Relaxed structures from a DFT study of the reaction O-Ti(NMe2)3* + H2O → O-Ti(NMe2)2(OH)* + HNMe2 (co-reactant's ligand exchange; following O-H* + Ti(NMe2)4 → O-Ti(NMe2)3* + HNMe2; the grafted Ti is bonded to one O of the surface) on hydroxylated anatase TiO2(001), with 4.7 terminal OH per nm²

They can include metastable forms and reference structures, such as a clean host or a free molecule. Learned potentials proposed many of the starting structures, and made any amorphous part.

A slab (C4H24N2O79Ti37), relaxed in r2SCAN+rVV10 with the first 63 atoms held:
146
Lattice="11.3252 0 0 0 11.3252 0 0 0 30" pbc="T T F"
H 8.209 0.358 6
H 1.219 0.565 6.51
H 5.074 3.08 6.616
O 7.602 0.597 6.709
H 11.316 2.146 6.725
O 0.296 0.587 6.818
O 3.492 0.589 6.821
H 3.692 1.567 6.768
H 7.426 2.144 6.76
O 11.254 3.138 6.788
O 4.137 3.077 6.883
O 7.269 3.125 6.881
O 0.017 5.879 7.621
O 3.733 5.895 7.627
O 7.56 5.909 7.598
O 11.28 9.149 7.622
O 3.805 9.166 7.598
O 7.571 9.197 7.658
Ti 11.31 4.165 8.206
Ti 3.755 10.856 8.22
Ti 7.536 10.867 8.233
Ti 3.772 4.221 8.28
Ti 7.527 4.213 8.252
Ti 11.322 10.812 8.269
Ti -0.001 7.499 8.414
Ti 3.772 7.538 8.405
Ti 7.549 7.511 8.417
O 9.453 11.131 8.65
O 5.666 11.151 8.643
O 1.91 3.917 8.657
O 9.411 4.004 8.693
O 5.644 4.198 8.778
O 5.663 7.532 8.775
O 9.434 7.519 8.785
O 1.884 7.566 8.78
O 1.871 10.9 8.752
O 3.765 3.738 10.233
O 7.541 3.722 10.218
O 11.323 3.737 10.187
O 7.551 11.246 10.197
O 11.315 11.25 10.237
O 3.781 11.277 10.204
O 3.774 7.502 10.328
O 7.546 7.479 10.333
O 11.324 7.494 10.337
Ti 1.874 3.714 10.639
Ti 9.431 3.734 10.633
Ti 5.655 11.305 10.639
Ti 9.438 11.298 10.65
Ti 5.659 3.75 10.664
Ti 1.887 7.501 10.727
Ti 5.658 7.518 10.728
Ti 9.437 7.51 10.728
Ti 1.89 11.271 10.658
O 1.876 1.839 11.058
O 5.665 1.846 11.06
O 9.434 1.844 11.06
O 1.883 5.615 11.093
O 5.657 5.632 11.125
O 9.435 5.617 11.103
O 1.894 9.389 11.119
O 5.66 9.404 11.093
O 9.427 9.398 11.096
O 5.654 11.3 12.63
O 9.438 11.28 12.604
O 1.888 3.726 12.672
O 5.652 3.728 12.693
O 9.428 3.72 12.684
O 1.87 7.514 12.664
O 5.663 7.52 12.695
O 9.428 7.503 12.697
O 1.895 11.296 12.659
Ti 1.883 9.416 13.04
Ti 5.662 9.419 13.032
Ti 9.433 9.402 13.032
Ti 5.666 1.848 13.112
Ti 9.439 1.83 13.075
Ti 1.899 1.865 13.106
Ti 1.867 5.617 13.091
Ti 5.655 5.6 13.119
Ti 9.422 5.578 13.128
O 3.771 9.41 13.431
O 7.548 9.428 13.428
O 11.321 9.409 13.435
O 0.013 1.83 13.513
O 7.555 1.837 13.522
O 3.761 5.628 13.525
O 11.308 5.593 13.549
O 3.774 1.831 13.566
O 7.531 5.615 13.572
O 9.456 1.377 14.955
O 1.877 6.088 14.976
O 1.886 9.383 14.992
O 5.66 9.431 14.979
O 9.434 9.442 14.982
O 5.689 1.612 15.06
O 1.87 1.719 15.104
O 5.612 5.832 15.1
O 9.434 5.793 15.108
Ti 3.772 9.43 15.349
Ti 7.548 9.407 15.353
Ti 11.32 9.401 15.358
Ti 0.001 1.389 15.47
Ti 3.791 1.443 15.548
Ti 7.579 1.368 15.49
Ti 3.747 6.125 15.47
Ti 11.324 6.084 15.515
Ti 7.532 6.051 15.551
O 3.806 7.791 16.145
O 7.554 7.756 16.126
O 0.051 11.05 16.139
O 3.76 11.071 16.138
O 11.269 7.774 16.161
O 7.53 11.023 16.18
O 7.892 2.478 16.848
O 10.913 2.549 16.846
H 7.75 3.467 16.854
O 0.321 5.011 16.907
O 3.352 4.983 16.865
O 3.878 2.487 16.989
H 3.688 3.472 16.959
H 0.065 4.043 16.953
O 7.435 5 16.977
H 9.961 2.55 17.069
H 2.401 4.994 17.093
H 5.068 2.993 18.406
H 6.102 8.604 18.52
Ti 6.719 4.938 18.761
H 3.966 7.397 18.774
H 7.615 7.79 18.921
O 5.578 3.589 18.982
H 9.209 6.371 19.03
N 5.888 6.603 19.124
C 6.565 7.878 19.204
H 10.313 5.047 19.383
H 3.992 5.751 19.43
C 4.481 6.722 19.47
C 9.4 5.551 19.727
N 8.287 4.627 19.762
H 9.432 2.903 20.149
H 6.514 8.297 20.218
H 7.703 2.767 20.524
C 8.559 3.44 20.545
H 4.366 7.131 20.483
H 9.602 5.984 20.716
H 8.776 3.697 21.591
